Relaxed crystal structures

HfTa2P (I-4), relaxed in r2SCAN:
{"group": "I-4", "cell": {"a": 10.342, "c": 5.103}, "sites": [["Ta", "8g", 0.084, 0.1013, 0.235], ["Hf", "8g", 0.3574, 0.0212, 0.9893], ["Ta", "8g", 0.1828, 0.2141, 0.7398], ["P", "8g", 0.2879, 0.0348, 0.4806]]}

TaV2C (P4/nmm), relaxed in PBEsol:
{"group": "P4/nmm", "origin": 2, "cell": {"a": 3.107, "c": 10.171}, "sites": [["Ta", "2c", 0.25, 0.25, 0.1057], ["V", "2c", 0.25, 0.25, 0.4269], ["V", "2c", 0.25, 0.25, 0.6974], ["C", "2c", 0.25, 0.25, 0.8926]]}

TaV2C (I4/mmm), relaxed in r2SCAN:
{"group": "I4/mmm", "cell": {"a": 3.124, "c": 10.279}, "sites": [["Ta", "2a", 0, 0, 0], ["V", "4e", 0, 0, 0.3058], ["C", "2b", 0, 0, 0.5]]}
